Relaxed surfaces of MoCr2C (Cmcm)

Miller indices refer to the conventional cell with roughly a = 2.9 Å, b = 8.6 Å, c = 6.8 Å. A slab's termination, or an adsorbate's site, needn't be the most stable one. Unless it was free, the lattice is the bulk crystal's, which may come from another functional.

A (010) slab with S added as an adsorbate (12 C, 24 Cr, 12 Mo and 1 S atoms), relaxed in r2SCAN with the first 24 atoms held:
49
Lattice="2.923 6.7083 0 -8.7689 0 0 0 0 22.8421" pbc="T T F"
C -5.846 5.031 6.413
C -2.923 5.031 6.413
C 0 5.031 6.413
Cr -4.384 3.746 6.758
Cr -1.461 3.746 6.758
Cr 1.461 3.746 6.758
Cr -4.384 6.316 6.758
Cr -1.461 6.316 6.758
Cr 1.461 6.316 6.758
Mo -5.846 1.677 7.591
Mo -2.923 1.677 7.591
Mo 0 1.677 7.591
Mo -5.846 5.031 8.577
Mo -2.923 5.031 8.577
Mo 0 5.031 8.577
Cr -7.307 0.395 9.298
Cr -4.384 0.395 9.298
Cr -1.461 0.395 9.298
Cr -7.307 2.959 9.298
Cr -4.384 2.959 9.298
Cr -1.461 2.959 9.298
C -5.846 1.677 10.02
C -2.923 1.677 10.02
C 0 1.677 10.02
C -4.385 5.028 10.328
C -1.461 5.031 10.312
C 1.462 5.034 10.328
Cr -2.918 3.744 11.032
Cr 0 3.747 11.03
Cr -2.923 6.316 11.029
Cr -0.005 6.319 11.03
Cr -5.852 3.74 11.059
Cr -5.84 6.323 11.059
Mo -7.307 1.676 11.773
Mo -4.388 1.684 11.777
Mo -1.459 1.669 11.777
Mo -1.462 5.038 12.726
Mo -4.377 5.029 12.772
Mo 1.454 5.044 12.772
Cr -5.831 0.397 13.565
Cr -2.936 0.407 13.574
Cr -2.91 2.958 13.569
Cr -0.015 2.968 13.56
Cr 0 0.411 13.662
Cr -5.845 2.954 13.657
C -7.308 1.682 13.926
C -4.386 1.689 13.945
C -1.459 1.677 13.944
S -5.846 5.036 14.751

A (010) slab with C added as an adsorbate (13 C, 24 Cr and 12 Mo atoms), relaxed in r2SCAN with the first 24 atoms held:
49
Lattice="2.923 6.7083 0 -8.7689 0 0 0 0 22.8421" pbc="T T F"
C -5.846 5.031 6.413
C -2.923 5.031 6.413
C 0 5.031 6.413
Cr -4.384 3.746 6.758
Cr -1.461 3.746 6.758
Cr 1.461 3.746 6.758
Cr -4.384 6.316 6.758
Cr -1.461 6.316 6.758
Cr 1.461 6.316 6.758
Mo -5.846 1.677 7.591
Mo -2.923 1.677 7.591
Mo 0 1.677 7.591
Mo -5.846 5.031 8.577
Mo -2.923 5.031 8.577
Mo 0 5.031 8.577
Cr -7.307 0.395 9.298
Cr -4.384 0.395 9.298
Cr -1.461 0.395 9.298
Cr -7.307 2.959 9.298
Cr -4.384 2.959 9.298
Cr -1.461 2.959 9.298
C -5.846 1.677 10.02
C -2.923 1.677 10.02
C 0 1.677 10.02
C -4.385 5.028 10.333
C -1.461 5.029 10.318
C 1.462 5.032 10.333
Cr -2.916 3.739 11.021
Cr 0 3.74 11.022
Cr -2.922 6.322 11.019
Cr -0.008 6.323 11.018
Cr -5.853 3.739 11.066
Cr -5.838 6.324 11.063
Mo -7.307 1.675 11.776
Mo -4.386 1.693 11.777
Mo -1.46 1.658 11.777
Mo -1.461 5.038 12.725
Mo -4.357 5.027 12.809
Mo 1.435 5.053 12.809
Cr -5.835 0.419 13.563
Cr -2.948 0.411 13.575
Cr -0.011 2.949 13.558
Cr -2.897 2.958 13.569
Cr 0.007 0.346 13.714
Cr -5.852 3.021 13.709
C -7.307 1.684 13.933
C -4.395 1.714 13.941
C -1.45 1.656 13.941
C -5.846 5.035 14.155

A (010) slab with O added as an adsorbate (12 C, 24 Cr, 12 Mo and 1 O atoms), relaxed in r2SCAN with the first 24 atoms held:
49
Lattice="2.923 6.7083 0 -8.7689 0 0 0 0 22.8421" pbc="T T F"
C -5.846 5.031 6.413
C -2.923 5.031 6.413
C 0 5.031 6.413
Cr -4.384 3.746 6.758
Cr -1.461 3.746 6.758
Cr 1.461 3.746 6.758
Cr -4.384 6.316 6.758
Cr -1.461 6.316 6.758
Cr 1.461 6.316 6.758
Mo -5.846 1.677 7.591
Mo -2.923 1.677 7.591
Mo 0 1.677 7.591
Mo -5.846 5.031 8.577
Mo -2.923 5.031 8.577
Mo 0 5.031 8.577
Cr -7.307 0.395 9.298
Cr -4.384 0.395 9.298
Cr -1.461 0.395 9.298
Cr -7.307 2.959 9.298
Cr -4.384 2.959 9.298
Cr -1.461 2.959 9.298
C -5.846 1.677 10.02
C -2.923 1.677 10.02
C 0 1.677 10.02
C -4.38 5.025 10.336
C -1.461 5.031 10.327
C 1.457 5.038 10.336
Cr -2.918 3.741 11.032
Cr 0.004 3.746 11.034
Cr -2.927 6.317 11.034
Cr -0.005 6.321 11.032
Cr -5.854 3.738 11.053
Cr -5.838 6.325 11.053
Mo -7.307 1.677 11.771
Mo -4.392 1.692 11.773
Mo -1.454 1.662 11.773
Mo -4.363 5.023 12.78
Mo -1.461 5.031 12.752
Mo 1.44 5.039 12.78
Cr -5.831 0.403 13.558
Cr -2.945 0.397 13.558
Cr -2.901 2.957 13.558
Cr -0.015 2.951 13.558
Cr 0.001 0.364 13.652
Cr -5.847 2.99 13.652
C -7.307 1.677 13.92
C -4.389 1.701 13.935
C -1.457 1.653 13.935
O -5.846 5.031 14.187

A (010) slab with O added as an adsorbate (12 C, 24 Cr, 12 Mo and 1 O atoms), relaxed in r2SCAN with the first 24 atoms held:
49
Lattice="2.923 6.7083 0 -8.7689 0 0 0 0 22.8421" pbc="T T F"
C -5.846 5.031 6.413
C -2.923 5.031 6.413
C 0 5.031 6.413
Cr -4.384 3.746 6.758
Cr -1.461 3.746 6.758
Cr 1.461 3.746 6.758
Cr -4.384 6.316 6.758
Cr -1.461 6.316 6.758
Cr 1.461 6.316 6.758
Mo -5.846 1.677 7.591
Mo -2.923 1.677 7.591
Mo 0 1.677 7.591
Mo -5.846 5.031 8.577
Mo -2.923 5.031 8.577
Mo 0 5.031 8.577
Cr -7.307 0.395 9.298
Cr -4.384 0.395 9.298
Cr -1.461 0.395 9.298
Cr -7.307 2.959 9.298
Cr -4.384 2.959 9.298
Cr -1.461 2.959 9.298
C -5.846 1.677 10.02
C -2.923 1.677 10.02
C 0 1.677 10.02
C -4.394 5.016 10.319
C -1.455 5.014 10.318
C 1.465 4.997 10.321
Cr -2.924 6.319 11.021
Cr 0.022 6.321 11.048
Cr -5.849 3.748 11.089
Cr -2.924 3.753 11.068
Cr 0.009 3.754 11.075
Cr -5.868 6.32 11.057
Mo -7.311 1.628 11.757
Mo -4.376 1.636 11.765
Mo -1.466 1.669 11.756
Mo -4.381 5.242 12.74
Mo -1.472 5.253 12.729
Mo 1.461 5.209 12.826
Cr -5.843 3.091 13.479
Cr 0.034 3.15 13.457
Cr -2.949 3.191 13.487
Cr -5.841 0.54 13.657
Cr -2.849 0.628 13.759
Cr -0.071 0.604 13.76
C -7.313 1.846 13.917
C -4.37 1.864 13.925
C -1.465 2.053 13.887
O 1.459 6.2 14.494

A (010) slab (4 C, 8 Cr and 4 Mo atoms), relaxed in RPBE:
16
Lattice="2.9364 0 0 0 6.8121 0 0 0 22.9461" pbc="T T F"
C 0 5.109 7.701
Cr 1.468 3.81 8.035
Cr 1.468 6.408 8.035
Mo 0 1.703 8.846
Mo 0 5.109 9.887
Cr 1.468 0.409 10.581
Cr 1.468 2.997 10.581
C 0 1.703 11.315
C 1.468 5.109 11.631
Cr 0 3.815 12.365
Cr 0 6.403 12.365
Mo 1.468 1.703 13.06
Mo 1.468 5.109 14.1
Cr 0 0.404 14.912
Cr 0 3.002 14.912
C 1.468 1.703 15.245

A (010) slab with N added as an adsorbate (8 C, 16 Cr, 8 Mo and 1 N atoms), relaxed in RPBE with the first 18 atoms held:
33
Lattice="5.8727 0 0 0 6.8121 0 0 0 22.9461" pbc="T T F"
C 0 5.109 6.451
C 2.936 5.109 6.451
Cr 1.468 3.81 6.785
Cr 4.405 3.81 6.785
Cr 1.468 6.408 6.785
Cr 4.405 6.408 6.785
Mo 0 1.703 7.596
Mo 2.936 1.703 7.596
Mo 0 5.109 8.637
Mo 2.936 5.109 8.637
Cr 1.468 0.409 9.331
Cr 4.405 0.409 9.331
Cr 1.468 2.997 9.331
Cr 4.405 2.997 9.331
C 0 1.703 10.065
C 2.936 1.703 10.065
C 1.468 5.109 10.381
C 4.405 5.109 10.381
Cr 0 3.805 11.123
Cr 2.936 3.801 11.085
Cr 0 6.414 11.124
Cr 2.936 6.418 11.085
Mo 1.46 1.703 11.821
Mo 4.413 1.703 11.821
Mo 1.484 5.11 12.907
Mo 4.388 5.11 12.907
Cr 2.936 0.411 13.62
Cr 2.936 2.997 13.619
Cr 0 0.393 13.747
Cr 0 3.018 13.744
C 1.461 1.706 13.998
C 4.412 1.706 13.998
N 0 5.111 14.195
